Relaxed surfaces of Ba6N2Se3 (R-3c)

Miller indices refer to the conventional cell with roughly a = 13.2 Å, c = 14.0 Å. A slab's termination, or an adsorbate's site, needn't be the most stable one. Unless it was free, the lattice is the bulk crystal's, which may come from another functional.

A (12-32) slab (36 Ba, 12 N and 18 Se atoms), relaxed in r2SCAN:
66
Lattice="12.077 0 0 -0.706 15.4789 0 0 0 26.6316" pbc="T T F"
Ba 10.958 2.963 8.227
Ba 9.465 6.268 8.202
Ba 6.282 2.862 8.424
N 8.546 3.864 8.456
Se -0.345 8.709 8.614
Se 2.486 2.737 8.766
Ba 1.591 6.053 8.894
Ba 0.634 14.901 9.294
Ba 8.728 14.142 9.401
Se 5.69 15.378 9.446
N 11.372 5.033 9.683
N 10.887 12.784 9.784
Ba 1.138 11.298 9.859
Ba 9.587 10.537 10.137
Se 4.212 9.933 10.241
Ba 4.881 6.638 10.83
Se 10.883 1.055 10.924
Se 8.203 7.413 10.919
Ba 9 4.028 10.95
N 1.837 13.965 11.235
Ba 4.454 13.046 11.347
Ba 3.937 1.029 11.43
N 2.145 6.196 11.438
Ba 0.971 3.752 11.492
Ba 11.52 6.991 11.487
Se 5.912 3.61 12.006
Ba 11.287 13.477 12.211
Se 7.846 12.755 12.276
Ba 7.574 0.603 12.555
Ba 2.594 8.61 12.683
Se 11.543 10.184 12.721
Ba 6.459 9.6 12.758
N 4.98 7.432 13.316
N 4.627 15.171 13.316
Se 10.493 4.679 13.911
Ba 3.5 5.264 13.874
Ba 7.366 6.254 13.948
Ba 2.385 14.26 14.076
Ba 10.749 1.386 14.421
Se 2.113 2.109 14.355
Se 4.047 11.253 14.625
Ba 10.516 7.873 15.145
Ba 8.988 11.111 15.139
N 7.815 8.668 15.194
Ba 6.022 13.835 15.202
Ba 5.505 1.818 15.285
N 8.122 0.898 15.397
Se 1.756 7.45 15.713
Ba 0.96 10.835 15.681
Se 11.153 13.808 15.707
Ba 5.078 8.226 15.802
Se 5.747 4.931 16.391
Ba 0.372 4.327 16.495
N 11.149 2.08 16.848
Ba 8.821 3.566 16.772
N 10.664 9.831 16.948
Ba 1.231 0.722 17.23
Se 3.563 14.965 17.185
Ba 8.619 15.442 17.338
Ba 8.368 8.811 17.738
Se 7.473 12.127 17.865
Se 10.304 6.154 18.017
N 1.413 10.999 18.176
Ba 3.677 12.002 18.208
Ba 0.494 8.596 18.429
Ba 11.078 11.901 18.404

A (01-12) slab (24 Ba, 8 N and 12 Se atoms), relaxed in r2SCAN with the first 18 atoms held:
44
Lattice="8.7858 0 0 0 12.7634 0 0 0 27.1588" pbc="T T F"
Ba 5.746 7.102 11.233
Ba 1.353 12.043 11.233
N 3.908 0 11.616
N 8.301 6.382 11.616
Ba 6.463 0.72 12
Ba 2.07 5.662 12
Se 0.692 2.489 12.278
Se 5.085 3.892 12.278
Ba 0.159 8.417 13.24
Ba 4.552 10.728 13.24
Ba 3.506 1.315 13.919
Ba 7.899 5.067 13.919
N 5.861 0 14.626
N 1.469 6.382 14.626
Se 5.861 7.785 14.626
Se 1.469 11.36 14.626
Ba 8.217 1.315 15.333
Ba 3.824 5.067 15.333
Ba 0.576 1.239 7.485
Ba 4.969 5.143 7.485
Se 6.205 1.651 8.495
Se 1.812 4.731 8.495
N 2.05 0.183 8.916
N 6.443 6.199 8.916
Ba 8.659 7.561 9.253
Ba 4.266 11.584 9.253
Ba 3.313 2.184 10.003
Ba 7.706 4.198 10.003
Se 2.688 8.864 11.137
Se 7.081 10.281 11.137
Ba 2.696 8.455 15.879
Ba 7.089 10.69 15.879
Ba 5.265 0.612 17.135
Ba 0.872 5.77 17.135
Se 2.285 2.411 17.333
Se 6.678 3.97 17.333
N 7.917 0.237 17.628
N 3.524 6.145 17.628
Ba 5.766 7.552 17.886
Se 0.059 8.718 17.926
Se 4.452 10.427 17.926
Ba 1.373 11.593 17.886
Ba 8.395 1.956 19.091
Ba 4.002 4.426 19.091
